Relaxed point defects in CaGaN (P4/nmm)

Each is one defect in a periodic cell, named by the atoms that it adds and removes. Nearby atoms may have rearranged, and its site needn't be the most stable one. Unless it was free, the lattice is the bulk crystal's, which may come from another functional.

One N vacancy (Ca16Ga16N15), relaxed in r2SCAN+rVV10:
47
Lattice="-7.0921 -7.0921 0 7.0921 -7.0921 0 0 7.0921 7.484" pbc="T T T"
Ga -2.66 -9.752 0.603
Ga 0.887 -9.791 0.62
Ga -2.699 -6.206 0.62
Ga 0.887 -6.206 0.624
Ga 4.472 -6.206 0.62
Ga -2.66 -2.66 0.603
Ga 0.887 -2.62 0.62
Ga -6.206 -6.206 0.741
N 0.887 -9.796 2.471
N -2.704 -6.206 2.471
N 0.887 -6.206 2.47
N 4.477 -6.206 2.471
N -2.66 -2.66 2.467
N 4.433 -2.66 2.467
N 0.887 -2.615 2.471
Ca -0.879 -7.971 2.635
Ca 2.652 -7.971 2.635
Ca -4.35 -4.35 2.645
Ca -0.879 -4.44 2.635
Ca 2.652 -4.44 2.635
Ca 6.123 -4.35 2.645
Ca -0.969 -0.969 2.645
Ca 2.742 -0.969 2.645
Ca -2.66 -6.206 4.874
Ca 0.887 -6.206 4.865
Ca -6.206 -2.66 4.874
Ca -2.66 -2.66 4.905
Ca 0.887 -2.659 4.874
Ca 4.433 -2.66 4.905
Ca -2.659 0.887 4.874
N -0.889 -7.981 5.03
N -4.447 -4.447 5.035
N -0.889 -4.43 5.03
N 2.662 -4.43 5.03
N -4.43 -0.889 5.03
N -0.872 -0.872 5.035
N 2.645 -0.872 5.035
Ca 0.887 0.887 5.039
N -0.872 2.645 5.035
Ga -0.852 -4.467 6.879
Ga 2.625 -4.467 6.879
Ga -4.467 -0.852 6.879
Ga -0.9 -0.9 6.893
Ga 2.673 -0.9 6.893
Ga 6.24 -0.852 6.879
Ga -0.9 2.673 6.893
Ga 2.673 2.673 6.893
